Relaxed structures from a DFT study of a free-standing (011) film of 12 cation layers cut from polar orthorhombic (Pca21) ZrO2; polar axis c, bare, faces named by its polarization as cut

They can include metastable forms, forms that only their symmetry keeps from distorting, and reference structures, such as a clean host or a free molecule. Many lattices were held, and may come from another functional. Learned potentials proposed many of the starting structures, and made any amorphous part.

A film (48 O and 24 Zr atoms), relaxed in r2SCAN+rVV10:
72
Lattice="5.2732 0 0 0 7.1749 0 0 0 34.4" pbc="T T F"
O 3.036 1.558 6.989
O 3.036 5.145 6.989
O 0.578 1.557 7.056
O 0.578 5.145 7.056
Zr 1.889 3.351 7.386
Zr 1.889 6.938 7.386
Zr 4.462 1.557 8.524
Zr 4.462 5.145 8.524
O 3.318 3.351 8.805
O 3.318 6.939 8.805
O 0.587 3.351 8.937
O 0.587 6.938 8.937
O 4.819 1.557 10.677
O 4.819 5.145 10.677
O 2.091 1.557 10.814
O 2.091 5.145 10.814
Zr 1.058 3.351 11.019
Zr 1.058 6.938 11.019
Zr 3.586 1.557 12.327
Zr 3.586 5.145 12.327
O 2.536 3.351 12.548
O 2.536 6.938 12.548
O 5.084 3.35 12.625
O 5.084 6.937 12.625
O 4.133 1.557 14.394
O 4.133 5.144 14.394
O 1.421 1.556 14.494
O 1.421 5.144 14.494
Zr 0.391 3.35 14.675
Zr 0.391 6.937 14.675
Zr 2.915 1.557 16.044
Zr 2.915 5.144 16.044
O 1.878 3.35 16.231
O 1.878 6.938 16.231
O 4.441 3.35 16.313
O 4.441 6.937 16.313
O 3.515 1.557 18.086
O 3.515 5.144 18.086
O 0.806 1.556 18.169
O 0.806 5.143 18.169
Zr 5.042 3.349 18.355
Zr 5.042 6.937 18.355
Zr 2.295 1.556 19.725
Zr 2.295 5.144 19.725
O 1.264 3.35 19.905
O 1.264 6.937 19.905
O 3.826 3.349 20.006
O 3.826 6.937 20.006
O 2.879 1.556 21.774
O 2.879 5.143 21.774
O 0.155 1.555 21.852
O 0.155 5.143 21.852
Zr 4.379 3.349 22.071
Zr 4.379 6.937 22.071
Zr 1.636 1.555 23.381
Zr 1.636 5.143 23.382
O 0.603 3.349 23.585
O 0.603 6.937 23.585
O 3.149 3.349 23.723
O 3.149 6.936 23.723
O 2.111 1.556 25.463
O 2.111 5.143 25.463
O 4.653 1.555 25.596
O 4.653 5.142 25.596
Zr 3.511 3.349 25.875
Zr 3.511 6.937 25.875
Zr 0.812 1.555 27.014
Zr 0.812 5.143 27.014
O 2.123 3.349 27.344
O 2.123 6.937 27.344
O 4.939 3.349 27.41
O 4.938 6.936 27.411

A film (48 O and 24 Zr atoms), relaxed in r2SCAN+rVV10:
72
Lattice="5.2732 0 0 0 7.1749 0 0 0 34.4" pbc="T T F"
O 0.605 1.559 7.049
O 3.063 1.559 6.987
O 0.605 5.146 7.049
O 3.063 5.147 6.987
Zr 1.917 3.352 7.382
Zr 1.917 6.94 7.382
Zr 4.492 1.559 8.519
Zr 4.492 5.146 8.519
O 3.349 3.353 8.8
O 3.349 6.94 8.8
O 0.618 3.352 8.933
O 0.618 6.94 8.933
O 4.848 1.559 10.672
O 4.848 5.146 10.672
O 2.12 1.558 10.81
O 2.12 5.146 10.81
Zr 1.087 3.352 11.016
Zr 1.087 6.94 11.016
Zr 3.616 1.559 12.322
Zr 3.616 5.146 12.322
O 2.567 3.352 12.542
O 2.567 6.94 12.542
O 5.115 3.352 12.622
O 5.115 6.939 12.622
O 4.163 1.559 14.39
O 4.163 5.146 14.39
O 1.449 1.559 14.488
O 1.449 5.146 14.488
Zr 0.417 3.352 14.674
Zr 0.417 6.94 14.674
Zr 2.941 1.559 16.036
Zr 2.941 5.147 16.036
O 1.904 3.353 16.225
O 1.904 6.94 16.225
O 4.465 3.352 16.311
O 4.465 6.939 16.311
O 3.522 1.559 18.084
O 3.522 5.146 18.084
O 0.808 1.558 18.168
O 0.808 5.146 18.168
Zr 5.043 3.352 18.36
Zr 5.043 6.939 18.36
Zr 2.293 1.559 19.719
Zr 2.293 5.146 19.719
O 1.26 3.352 19.905
O 1.26 6.94 19.905
O 3.818 3.352 20.007
O 3.818 6.939 20.007
O 2.848 1.559 21.776
O 2.848 5.146 21.776
O 0.12 1.558 21.856
O 0.12 5.145 21.856
Zr 4.342 3.352 22.08
Zr 4.342 6.939 22.08
Zr 1.595 1.558 23.379
Zr 1.595 5.146 23.379
O 0.558 3.352 23.591
O 0.558 6.939 23.591
O 3.101 3.351 23.726
O 3.101 6.939 23.726
O 2.051 1.558 25.466
O 2.051 5.145 25.466
O 4.591 1.557 25.6
O 4.591 5.145 25.6
Zr 3.449 3.351 25.881
Zr 3.449 6.939 25.881
Zr 0.749 1.558 27.016
Zr 0.749 5.145 27.016
O 2.059 3.351 27.349
O 2.059 6.939 27.349
O 4.875 3.351 27.413
O 4.875 6.938 27.413
